Relaxed structures from a DFT study of Ta on Si's site in a stack of amorphous SiO2 between TaN(001) electrodes with 4.0 more O per nm²

They can include metastable forms and reference structures, such as a clean host or a free molecule. Learned potentials proposed many of the starting structures, and made any amorphous part.

A periodic cell (N65O104Si46Ta66), relaxed in r2SCAN:
281
Lattice="11.2093 0 0 0 11.2093 0 0.1542 0.5646 28.8184" pbc="T T T"
N 0.01 0.728 0.048
N 8.619 2.359 0.039
Ta 10.766 2.915 0.016
N 1.718 3.244 0.037
Ta 9.917 7.297 0.025
N 0.899 7.589 0.018
N 6.018 4.189 0.051
N 10.286 5.064 0.128
N 3.367 5.954 0.078
N 7.708 6.816 0.086
Ta 7.213 8.94 0.088
Ta 9.107 0.204 0.209
Ta 2.227 1.046 0.187
N 8.181 4.704 1.612
Ta 5.2 8.587 2.021
Ta 4.167 1.701 2.142
N 6.424 2.011 2.083
N 4.042 3.905 2.07
N 1.124 5.295 2.067
N 5.518 6.369 2.103
Ta 9.563 9.481 2.113
Ta 2.614 10.251 2.056
N 10.828 2.86 2.18
Ta 1.892 3.27 2.213
Ta 3.246 5.938 2.219
N 9.917 7.261 2.195
Ta 0.965 7.489 2.244
N 3.049 8.102 2.181
N 7.449 8.823 2.244
Ta 6.793 10.92 2.163
N 8.845 0.445 2.264
Ta 11.056 0.602 2.255
N 1.984 1.117 2.323
Ta 8.569 2.643 2.27
Ta 6.195 4.239 2.273
Ta 10.182 5.015 2.296
Ta 7.754 6.665 2.304
N 0.545 9.709 2.272
N 4.677 10.769 2.259
Ta 3.799 3.669 4.246
N 5.05 8.396 4.248
N 4.451 1.536 4.319
Ta 6.517 2.207 4.254
Ta 10.627 2.947 4.282
Ta 1.332 5.579 4.252
Ta 5.735 6.325 4.26
Ta 9.841 7.028 4.307
N 9.417 9.229 4.349
N 2.591 10.243 4.319
N 6.944 11.211 4.315
Ta 9.164 0.217 4.426
N 0.1 0.89 4.377
N 1.592 3.401 4.449
Ta 8.186 4.632 4.396
N 3.559 5.863 4.42
N 0.691 7.718 4.408
Ta 2.261 1.306 4.512
N 8.607 2.399 4.514
Ta 2.908 7.987 4.522
Ta 7.206 8.976 4.462
Ta 0.344 9.888 4.506
Ta 4.819 10.55 4.452
N 5.956 4.237 4.555
N 7.763 6.814 4.613
N 10.396 5.011 4.657
N 8.901 0.424 6.549
Ta 11.103 0.582 6.533
Ta 4.127 1.691 6.513
N 6.343 1.949 6.468
N 3.889 3.868 6.545
Ta 5.337 8.631 6.491
Ta 2.429 10.095 6.528
N 4.575 10.736 6.542
Ta 6.805 10.97 6.516
N 2.018 1.01 6.602
N 8.215 4.601 6.568
Ta 3.314 6.013 6.6
N 10.014 7.2 6.623
Ta 1.036 7.568 6.565
Ta 9.482 9.486 6.576
N 10.79 2.816 6.705
Ta 1.828 3.218 6.654
N 1.284 5.396 6.664
N 5.608 6.38 6.664
N 3.22 8.13 6.66
N 7.482 8.789 6.66
Ta 8.504 2.535 6.763
Ta 6.01 4.18 6.8
N 0.372 9.625 6.751
Ta 10.419 4.98 6.925
Ta 7.862 6.662 6.858
Ta 6.538 2.22 8.623
Ta 4.834 10.604 8.628
Ta 9.039 0.185 8.739
N 11.206 0.705 8.723
Ta 2.21 1.294 8.698
N 4.342 1.636 8.654
N 3.441 5.914 8.733
N 5.196 8.506 8.66
N 2.549 10.264 8.692
N 6.873 11.16 8.665
Ta 8.309 4.657 8.792
Ta 9.877 7.168 8.768
N 0.896 7.576 8.754
Ta 2.951 8.111 8.791
N 9.48 9.28 8.772
N 8.709 2.448 8.913
N 1.83 3.359 8.874
Ta 4.106 3.842 8.87
Ta 5.658 6.367 8.945
Ta 7.304 8.95 8.863
Ta 0.423 9.813 8.931
Ta 10.801 2.948 9.024
N 6.226 4.312 9.069
Ta 1.202 5.353 9.066
N 7.753 6.817 9.09
N 10.311 5.098 9.267
O 4.734 10.783 10.639
O 8.782 11.34 10.614
O 2.372 1.145 10.733
O 3.195 8.344 10.668
O 4.253 3.69 10.819
O 5.235 6.683 10.834
O 7.092 9.028 10.751
O 0.236 9.56 10.834
O 11.009 2.464 10.988
O 1.474 5.528 11.019
O 9.558 7.76 11.486
Si 4.224 7.625 11.689
Ta 3.63 0.429 11.794
O 6.804 3.289 11.794
O 9.231 3.984 11.796
Si 10.527 9.024 12.046
Si 5.194 3.298 12.053
O 7.601 5.829 12.216
Si 8.568 11.273 12.188
Si 10.084 2.68 12.282
Si 6.634 9.228 12.281
O 4.675 1.813 12.522
Si 2.013 5.715 12.53
O 5.088 8.768 12.507
Si 7.861 4.27 12.601
Si 8.521 7.087 12.634
O 7.068 10.77 12.648
O 8.98 1.527 12.684
O 3.23 6.804 12.664
O 9.627 10.172 12.719
O 2.636 10.446 12.905
O 2.656 4.407 13.242
O 7.543 8.236 13.185
O 5.2 4.34 13.281
O 0.143 8.444 13.308
O 0.846 6.022 13.604
O 10.576 3.001 13.83
O 9.506 6.601 13.804
Si 11.012 7.088 14.149
O 8.179 3.999 14.185
Si 3.916 4.516 14.243
Si 2.304 10.507 14.463
O 0.858 11.184 14.932
Si 9.417 3.224 14.979
O 3.753 3.225 15.196
O 4.303 5.792 15.163
O 3.518 11.347 15.171
O 2.014 9.182 15.417
O 8.739 1.893 15.647
O 10.987 7.251 15.747
O 6.142 2.218 15.788
O 10.08 3.996 16.269
Si 0.959 10.183 16.256
Si 4.776 2.843 16.379
Si 7.434 1.608 16.55
Si 4.764 5.752 16.727
O 8.574 7.877 16.822
O 10.806 9.561 16.837
O 7.145 11.228 16.755
Si 3.5 11.445 16.813
Si 10.197 8.022 16.929
O 6.011 6.775 16.974
O 5.193 4.224 17.129
O 3.99 1.726 17.255
O 1.983 10.992 17.275
O 4.603 10.421 17.389
O 3.383 6.037 17.518
Si 10.804 3.688 17.704
O 1.042 4.475 17.747
Si 7.202 7.63 17.703
O 10.918 2.042 17.856
Si 6.144 10.56 17.866
O 7.524 2.285 18.048
O 6.649 9.07 18.149
O 10.642 7.406 18.334
Si 2.297 5.287 18.453
O 1.931 1.877 19.03
O 9.934 4.193 18.997
Si 0.449 1.279 19.099
O 7.608 6.856 19.054
O 6.186 11.545 19.155
O 3.143 4.204 19.326
O 1.724 6.511 19.325
O 0.463 10.887 19.363
Si 7.129 1.627 19.486
Si 0.299 7.171 19.677
Si 2.725 2.821 20.047
O 8.496 1.093 20.177
O 10.996 1.783 20.478
O 3.945 1.856 20.457
O 6.333 2.626 20.523
Si 9.802 4.818 20.502
O 0.505 8.538 20.464
O 10.743 6.109 20.587
Si 7.81 6.775 20.648
Si 0.417 10.098 20.8
O 8.276 5.245 20.879
O 7.647 10.084 21.114
O 1.753 3.264 21.282
O 8.902 7.82 21.333
Si 8.765 11.239 21.369
Si 5.139 2.048 21.516
O 6.584 7.536 21.488
O 10.215 10.531 21.475
Si 0.258 2.755 21.653
O 10.325 3.879 21.704
O 1.677 10.351 21.815
Si 7.665 8.713 21.961
O 5.94 0.869 22.296
O 8.504 0.757 22.804
O 4.253 2.664 22.774
O 0.3 1.923 23.013
Si 2.246 10.263 23.344
Si 7.067 1.071 23.461
O 7.691 9.237 23.481
O 3.456 11.367 23.493
O 2.808 8.827 23.885
Si 3.7 1.703 24.006
O 7.085 2.569 24.088
O 0.954 10.529 24.267
Si 0.744 2.237 24.524
O 0.76 3.838 24.708
O 6.647 11.308 24.663
O 2.306 1.952 24.763
O 8.588 7.542 24.91
Si 8.387 9.136 24.947
O 5.736 4.615 25.008
O 3.962 6.669 24.958
O 5.117 9.103 24.976
Si 3.724 8.28 25.12
O 9.668 10.112 25.064
O 4.765 2.055 25.167
O 10.479 5.773 25.152
Si 6.057 3.039 25.265
O 11.008 1.278 25.447
Si 11.087 10.842 25.411
Si 5.963 10.272 25.686
Si 0.284 4.78 25.908
Si 4.829 5.644 25.883
Si 9.369 6.613 25.934
O 7.364 9.515 26.23
O 3.135 8.551 26.63
O 8.421 5.542 26.688
O 6.668 2.785 26.753
O 1.283 5.702 26.809
O 5.699 6.631 26.848
O 0.397 10.359 26.845
O 5.115 11.036 26.79
O 10.827 3.709 26.943
O 3.993 4.63 26.854
O 10.06 7.655 26.952
Ta 8.266 4.923 28.479
Ta 3.198 8.713 28.55
N 5.319 8.965 28.571
N 2.684 10.742 28.63
N 4.471 2.118 28.723
Ta 6.551 2.587 28.667
Ta 1.405 5.998 28.717
Ta 5.818 6.939 28.737
N 9.496 9.914 28.697
Ta 4.906 11.086 28.748
Ta 3.963 4.292 28.756
Ta 0.468 10.275 28.771
N 7.057 11.706 28.773

A periodic cell (N65O104Si46Ta66), relaxed in r2SCAN:
281
Lattice="11.2093 0 0 0 11.2093 0 0.1542 0.5646 28.8184" pbc="T T T"
N 11.197 0.755 0.1
N 8.607 2.396 0.128
Ta 10.774 2.934 0.059
N 1.696 3.269 0.074
N 5.978 4.216 0.095
N 3.342 5.987 0.113
N 7.689 6.835 0.111
Ta 9.898 7.269 0.059
N 0.872 7.615 0.06
Ta 7.154 8.953 0.109
Ta 2.211 1.09 0.242
N 10.264 5.067 0.178
Ta 9.059 0.201 0.277
N 8.156 4.738 1.656
Ta 5.163 8.604 2.001
N 6.394 2.052 2.148
N 4.013 3.924 2.11
N 1.103 5.327 2.103
N 5.492 6.399 2.14
N 0.488 9.689 2.132
Ta 2.606 10.329 2.108
Ta 4.138 1.714 2.179
N 9.889 7.312 2.215
N 3.013 8.15 2.203
Ta 9.472 9.532 2.162
Ta 6.821 10.998 2.204
Ta 11.043 0.65 2.319
Ta 8.525 2.695 2.341
N 10.772 2.908 2.258
Ta 1.862 3.311 2.263
Ta 6.169 4.271 2.322
Ta 3.226 5.973 2.264
Ta 7.719 6.7 2.346
Ta 0.934 7.507 2.276
N 7.387 8.856 2.264
N 4.688 10.785 2.286
N 8.862 0.528 2.388
N 1.947 1.174 2.402
Ta 10.144 5.063 2.356
N 5.007 8.482 4.235
Ta 3.778 3.721 4.283
Ta 1.278 5.626 4.301
Ta 5.705 6.434 4.334
Ta 9.885 7.112 4.339
Ta 0.252 9.975 4.263
N 4.401 1.579 4.364
Ta 6.447 2.255 4.363
Ta 10.578 2.978 4.401
Ta 8.14 4.684 4.435
N 3.516 5.918 4.448
N 9.379 9.27 4.383
N 2.516 10.289 4.448
N 6.889 11.248 4.378
N 0.024 0.924 4.525
N 8.532 2.413 4.534
N 1.563 3.452 4.467
N 0.716 7.784 4.498
Ta 2.862 8.035 4.528
Ta 7.171 8.997 4.478
Ta 4.774 10.606 4.5
Ta 9.097 0.248 4.595
Ta 2.216 1.351 4.612
N 5.915 4.323 4.601
N 7.79 6.86 4.644
N 10.354 5.063 4.704
N 0.358 9.678 6.439
Ta 5.296 8.735 6.479
Ta 4.104 1.758 6.562
N 6.386 2.061 6.62
N 3.814 3.941 6.579
N 8.1 4.691 6.612
Ta 3.268 6.092 6.635
N 5.55 6.467 6.631
N 3.183 8.242 6.617
Ta 9.474 9.561 6.597
N 4.546 10.827 6.645
Ta 6.779 11.06 6.581
N 8.876 0.514 6.711
Ta 11.083 0.615 6.739
N 1.985 1.112 6.727
Ta 8.601 2.681 6.723
Ta 1.766 3.305 6.654
N 1.211 5.472 6.703
N 9.95 7.291 6.688
Ta 0.981 7.664 6.716
N 7.459 8.889 6.681
Ta 2.376 10.203 6.736
N 10.778 2.882 6.756
Ta 5.919 4.233 6.863
Ta 7.785 6.736 6.89
Ta 10.31 5.074 6.96
N 4.218 1.703 8.718
Ta 2.922 8.03 8.712
N 5.118 8.601 8.652
Ta 0.347 9.888 8.697
Ta 4.851 10.698 8.75
Ta 2.079 1.425 8.829
N 8.552 2.53 8.847
Ta 8.179 4.753 8.833
N 3.382 5.983 8.79
N 9.433 9.384 8.806
N 6.828 11.245 8.762
Ta 8.947 0.297 8.863
N 11.123 0.856 8.874
Ta 6.314 2.287 8.944
N 1.716 3.448 8.902
Ta 4.007 3.927 8.921
Ta 5.648 6.435 8.896
Ta 9.864 7.203 8.861
N 0.811 7.638 8.893
Ta 7.269 9.038 8.87
N 2.544 10.302 8.883
Ta 10.719 3.037 9.121
Ta 1.126 5.467 9.144
N 7.748 6.927 9.13
N 6.12 4.4 9.156
N 10.224 5.138 9.315
O 7.028 9.185 10.726
O 4.507 10.782 10.709
O 8.765 0.237 10.759
O 2.135 1.03 10.766
O 4.024 3.78 10.85
O 5.261 6.778 10.793
O 3.164 8.422 10.781
O 6.059 2.143 10.871
O 0.618 9.722 10.861
Ta 2.698 10.489 11.047
O 10.737 2.725 11.077
O 1.466 5.536 11.084
O 9.948 7.687 11.19
Si 4.267 7.61 11.731
Si 5.25 3.235 11.764
O 8.434 5.592 11.764
Si 10.885 8.928 11.9
O 8.389 3.074 12.032
O 6.217 4.477 12.216
Si 8.881 7.023 12.332
Si 6.701 9.114 12.296
Si 8.752 11.039 12.313
Si 9.864 2.506 12.423
Si 2.125 5.603 12.58
O 5.152 8.705 12.588
O 9.721 9.776 12.572
Si 7.745 4.399 12.665
O 3.325 6.705 12.664
O 7.614 7.874 12.808
O 2.576 10.372 12.924
O 7.292 10.532 12.874
O 9.55 1.028 13.014
O 0.515 8.325 13.135
O 4.751 2.765 13.232
O 2.725 4.245 13.192
O 9.739 6.754 13.647
O 1.029 5.913 13.732
O 10.332 3.263 13.802
Si 11.245 7.088 14.108
Si 3.931 3.833 14.159
O 8.083 4.416 14.271
Si 2.319 10.502 14.486
O 4.739 5.113 14.856
Si 9.244 3.484 15.008
O 0.888 11.181 15.005
O 3.542 11.271 15.227
O 1.997 9.132 15.383
O 8.555 2.102 15.536
O 3.466 3 15.463
O 11.088 7.259 15.695
O 5.967 2.082 15.792
O 9.95 4.135 16.318
Si 0.97 10.11 16.276
Si 7.349 1.603 16.481
Si 4.647 2.66 16.523
Si 4.867 5.464 16.467
O 8.594 7.709 16.662
O 7.199 11.196 16.668
O 6.047 6.579 16.759
O 10.785 9.509 16.817
Si 10.196 7.958 16.85
Si 3.528 11.266 16.87
O 3.388 5.866 17.051
O 5.165 4.038 17.22
O 4.675 10.246 17.347
O 2.024 10.803 17.343
O 3.999 1.508 17.446
Si 7.204 7.471 17.524
O 1.022 4.49 17.573
Si 10.776 3.747 17.672
O 10.844 2.099 17.828
Si 6.225 10.455 17.765
O 7.485 2.249 17.986
O 6.735 8.949 17.957
Si 2.322 5.311 18.154
O 10.563 7.348 18.283
O 1.798 6.628 18.942
O 7.543 6.739 18.924
O 1.868 1.972 18.969
O 10.018 4.256 19.021
Si 0.39 1.372 19.085
O 6.26 11.428 19.073
O 3.105 4.29 19.163
O 0.424 10.983 19.34
Si 7.134 1.561 19.418
Si 0.395 7.201 19.514
Si 2.709 2.926 19.939
O 8.525 1.083 20.109
O 0.592 8.594 20.266
O 3.927 1.963 20.373
O 10.98 1.874 20.485
O 6.334 2.559 20.452
Si 9.939 4.913 20.51
O 10.98 6.139 20.537
Si 7.844 6.8 20.504
Si 0.423 10.118 20.73
O 8.41 5.332 20.85
O 8.941 7.896 21.101
O 7.634 10.12 21.085
O 1.782 3.366 21.209
Si 8.777 11.254 21.325
O 6.647 7.53 21.406
O 10.218 10.517 21.434
Si 5.114 2.054 21.455
Si 0.311 2.838 21.639
O 10.41 3.988 21.744
O 1.657 10.326 21.794
Si 7.72 8.716 21.862
O 5.914 0.886 22.262
O 4.228 2.647 22.732
O 8.495 0.784 22.752
O 0.381 1.98 22.983
Si 2.235 10.25 23.321
Si 7.054 1.076 23.419
O 7.781 9.182 23.404
O 3.445 11.355 23.458
O 2.794 8.819 23.884
Si 3.702 1.688 23.973
O 7.084 2.557 24.095
O 0.958 10.529 24.263
Si 0.772 2.249 24.515
O 6.638 11.267 24.587
O 2.325 1.939 24.764
O 0.784 3.84 24.762
O 8.582 7.527 24.933
Si 8.396 9.123 24.907
O 5.712 4.606 25.035
O 3.943 6.669 24.99
O 5.093 9.105 24.991
O 9.677 10.101 25.048
O 4.772 2.033 25.134
Si 3.701 8.282 25.134
O 10.454 5.749 25.188
Si 6.05 3.029 25.268
O 11.002 1.291 25.403
Si 11.08 10.856 25.389
Si 5.966 10.277 25.664
Si 0.27 4.775 25.947
Si 4.816 5.644 25.915
Si 9.35 6.602 25.968
O 7.369 9.519 26.181
O 3.097 8.566 26.642
O 8.401 5.538 26.731
O 6.641 2.781 26.771
O 1.258 5.712 26.845
O 5.153 11.061 26.787
O 3.975 4.64 26.895
O 5.684 6.634 26.875
O 0.372 10.405 26.85
O 10.813 3.708 26.992
O 10.051 7.641 26.984
Ta 8.204 4.941 28.525
N 5.28 8.99 28.542
Ta 3.182 8.723 28.563
Ta 6.538 2.618 28.687
Ta 1.379 6.013 28.746
N 2.687 10.772 28.686
Ta 4.925 11.11 28.749
N 4.456 2.144 28.761
Ta 3.942 4.313 28.8
Ta 5.789 6.982 28.768
N 9.511 9.888 28.782
Ta 0.469 10.357 28.768
N 7.049 11.729 28.791

A periodic cell (N65O104Si47Ta65), relaxed in r2SCAN:
281
Lattice="11.2093 0 0 0 11.2093 0 0.1542 0.5646 28.8184" pbc="T T T"
Ta 3.787 3.738 0
N 11.208 0.742 0.1
N 8.617 2.387 0.14
Ta 10.796 2.921 0.076
N 1.709 3.247 0.087
N 5.987 4.207 0.107
N 3.353 5.969 0.122
N 7.693 6.828 0.123
Ta 9.892 7.266 0.061
N 0.873 7.604 0.072
Ta 7.145 8.953 0.124
Ta 2.227 1.037 0.223
N 10.273 5.065 0.185
Ta 9.053 0.202 0.288
N 8.17 4.724 1.662
Ta 5.148 8.595 1.994
N 4.027 3.904 2.135
N 1.115 5.315 2.109
Ta 2.637 10.291 2.068
Ta 4.157 1.697 2.184
N 6.41 2.059 2.15
N 5.503 6.397 2.174
N 9.895 7.309 2.215
N 3.005 8.113 2.19
Ta 9.479 9.521 2.19
N 0.502 9.695 2.179
Ta 6.893 11.008 2.188
Ta 11.048 0.635 2.307
N 10.787 2.898 2.265
Ta 1.871 3.288 2.275
Ta 6.184 4.28 2.334
Ta 3.235 5.948 2.272
Ta 0.926 7.5 2.291
N 7.365 8.86 2.297
N 4.748 10.776 2.299
N 8.901 0.534 2.421
N 1.972 1.142 2.393
Ta 8.533 2.686 2.362
Ta 10.16 5.056 2.354
Ta 7.742 6.693 2.351
N 5.002 8.477 4.21
Ta 3.765 3.695 4.301
Ta 1.28 5.611 4.305
Ta 9.856 7.102 4.343
N 2.513 10.253 4.318
N 4.431 1.578 4.36
Ta 6.491 2.241 4.375
Ta 10.593 2.979 4.394
Ta 8.149 4.662 4.445
Ta 5.682 6.419 4.38
N 9.357 9.233 4.378
Ta 0.255 9.929 4.359
N 6.889 11.221 4.387
N 11.228 0.909 4.539
N 1.558 3.437 4.495
N 3.512 5.883 4.46
N 0.721 7.763 4.507
Ta 7.15 8.985 4.534
Ta 4.74 10.609 4.522
Ta 9.115 0.207 4.619
Ta 2.21 1.3 4.614
N 8.579 2.39 4.559
N 5.911 4.295 4.606
N 7.772 6.844 4.644
Ta 2.891 7.999 4.55
N 10.354 5.058 4.726
Ta 5.247 8.693 6.472
N 0.508 9.743 6.537
Ta 2.653 10.404 6.524
Ta 4.097 1.718 6.564
N 6.383 2.038 6.622
N 3.812 3.913 6.59
N 8.139 4.697 6.617
N 3.105 8.293 6.642
Ta 9.475 9.529 6.582
Ta 6.866 11.033 6.581
N 8.895 0.522 6.741
Ta 1.777 3.273 6.666
N 1.216 5.436 6.711
Ta 3.242 6.098 6.653
N 5.506 6.458 6.66
N 9.92 7.294 6.696
Ta 0.954 7.641 6.722
N 7.423 8.865 6.727
N 4.746 10.856 6.694
Ta 11.053 0.614 6.778
N 1.944 1.18 6.83
Ta 8.529 2.676 6.754
N 10.737 2.906 6.798
Ta 5.94 4.234 6.865
Ta 7.726 6.716 6.899
Ta 10.334 5.098 6.986
N 5.097 8.607 8.638
N 4.185 1.666 8.705
Ta 2.862 8.104 8.705
N 2.552 10.26 8.662
N 8.544 2.515 8.848
Ta 8.148 4.739 8.845
N 3.343 5.984 8.798
N 9.419 9.362 8.793
Ta 0.33 9.892 8.767
Ta 4.839 10.714 8.827
N 6.833 11.242 8.76
Ta 8.979 0.272 8.903
N 1.685 3.317 8.885
Ta 3.969 3.875 8.92
Ta 5.579 6.424 8.911
Ta 9.872 7.165 8.888
N 0.787 7.646 8.9
Ta 7.234 9.03 8.897
N 11.068 0.858 8.969
Ta 1.962 1.119 9.007
Ta 6.291 2.278 8.954
Ta 1.12 5.464 9.121
N 7.724 6.919 9.124
Ta 10.736 3.058 9.155
N 6.077 4.399 9.169
N 10.193 5.102 9.332
O 4.582 10.779 10.741
O 2.22 0.53 10.814
O 3.977 3.725 10.847
O 5.098 6.877 10.779
O 7.001 9.16 10.753
O 0.406 9.701 10.783
O 8.746 11.4 10.787
O 6.037 2.126 10.879
O 3.111 8.749 10.872
O 10.732 2.719 11.104
O 1.44 5.525 11.068
O 9.868 7.651 11.197
Si 3.095 10.441 11.297
Si 5.215 3.212 11.764
O 8.395 5.564 11.777
Si 4.175 7.739 11.758
Si 10.809 8.912 11.885
O 8.366 3.043 12.04
O 6.184 4.461 12.199
Si 6.68 9.108 12.329
Si 8.733 11.009 12.348
Si 9.844 2.483 12.437
Si 8.826 6.998 12.351
Si 2.076 5.646 12.563
O 3.183 6.843 12.633
O 5.127 8.738 12.642
O 9.652 9.718 12.637
Si 7.71 4.367 12.667
O 7.55 7.837 12.831
O 2.829 10.344 12.871
O 7.26 10.528 12.9
O 9.54 1.004 13.027
O 0.481 8.305 13.096
O 4.723 2.77 13.243
O 2.772 4.338 13.174
O 0.961 5.886 13.711
O 9.689 6.751 13.668
O 10.312 3.252 13.805
Si 11.206 7.088 14.088
Si 3.945 3.885 14.156
O 8.049 4.39 14.272
Si 2.439 10.53 14.39
O 4.772 5.158 14.844
O 0.977 11.217 14.809
Si 9.226 3.475 15.008
O 3.613 11.318 15.196
O 2.059 9.187 15.309
O 8.553 2.088 15.545
O 3.463 3.074 15.467
O 11.092 7.294 15.676
O 5.97 2.149 15.779
Si 0.988 10.187 16.119
O 9.946 4.135 16.303
Si 7.327 1.624 16.482
Si 4.651 2.719 16.518
Si 4.881 5.512 16.457
O 8.595 7.805 16.628
O 6.06 6.626 16.748
O 10.788 9.607 16.651
O 7.133 11.223 16.663
Si 10.202 8.059 16.791
Si 3.519 11.325 16.834
O 3.391 5.902 17.024
O 5.176 4.091 17.222
O 1.976 10.916 17.227
O 4.007 1.556 17.427
O 4.619 10.285 17.384
O 1.022 4.512 17.548
Si 7.218 7.529 17.501
Si 10.786 3.746 17.645
O 10.877 2.099 17.802
Si 6.178 10.487 17.779
O 7.477 2.263 17.988
O 6.701 8.984 17.956
Si 2.317 5.349 18.122
O 10.576 7.523 18.251
O 1.783 6.675 18.886
O 7.599 6.79 18.887
O 1.895 2.001 18.958
O 10.009 4.244 18.985
Si 0.426 1.378 19.064
O 3.095 4.34 19.149
O 6.247 11.453 19.09
O 0.482 10.991 19.339
Si 7.138 1.579 19.424
Si 0.393 7.259 19.474
Si 2.72 2.971 19.927
O 8.534 1.094 20.103
O 0.618 8.605 20.304
O 3.95 2.026 20.358
O 10.957 6.162 20.446
O 11.001 1.891 20.456
O 6.358 2.582 20.466
Si 9.934 4.923 20.46
Si 7.861 6.819 20.475
Si 0.452 10.138 20.737
O 8.405 5.34 20.806
O 8.956 7.896 21.111
O 7.656 10.124 21.075
O 1.791 3.391 21.201
Si 8.792 11.264 21.317
O 6.653 7.546 21.364
O 10.24 10.544 21.424
Si 5.126 2.074 21.453
Si 0.315 2.86 21.615
O 10.42 4.018 21.703
O 1.679 10.351 21.807
Si 7.728 8.72 21.851
O 5.919 0.887 22.244
O 8.497 0.782 22.749
O 4.234 2.638 22.739
O 0.367 2.008 22.965
Si 2.255 10.243 23.332
Si 7.051 1.067 23.409
O 7.772 9.169 23.397
O 3.475 11.335 23.482
O 2.806 8.799 23.873
Si 3.711 1.678 23.979
O 7.08 2.544 24.098
O 0.98 10.514 24.28
Si 0.767 2.248 24.499
O 6.62 11.256 24.569
O 2.318 1.927 24.739
O 0.788 3.834 24.774
O 8.596 7.519 24.926
Si 8.403 9.114 24.894
O 5.723 4.597 25.045
O 3.948 6.644 24.99
O 5.1 9.076 24.992
O 9.686 10.09 25.024
O 4.767 2.035 25.149
Si 3.707 8.257 25.123
O 10.461 5.741 25.203
Si 6.054 3.019 25.276
O 11.002 1.282 25.384
Si 11.084 10.847 25.386
Si 5.968 10.259 25.651
Si 4.819 5.626 25.926
Si 0.274 4.763 25.962
Si 9.354 6.598 25.971
O 7.378 9.515 26.165
O 3.091 8.539 26.628
O 8.404 5.538 26.74
O 6.652 2.773 26.777
O 5.155 11.041 26.776
O 3.983 4.623 26.907
O 1.265 5.7 26.857
O 5.685 6.622 26.885
O 0.346 10.4 26.859
O 10.817 3.698 27.007
O 10.05 7.643 26.989
Ta 8.212 4.928 28.531
Ta 3.179 8.713 28.542
N 5.272 8.968 28.538
N 2.681 10.746 28.615
Ta 6.542 2.606 28.693
Ta 4.911 11.101 28.733
N 4.466 2.128 28.755
Ta 1.385 6.006 28.757
Ta 5.797 6.96 28.776
N 9.518 9.888 28.811
Ta 0.492 10.354 28.776
N 7.038 11.72 28.79
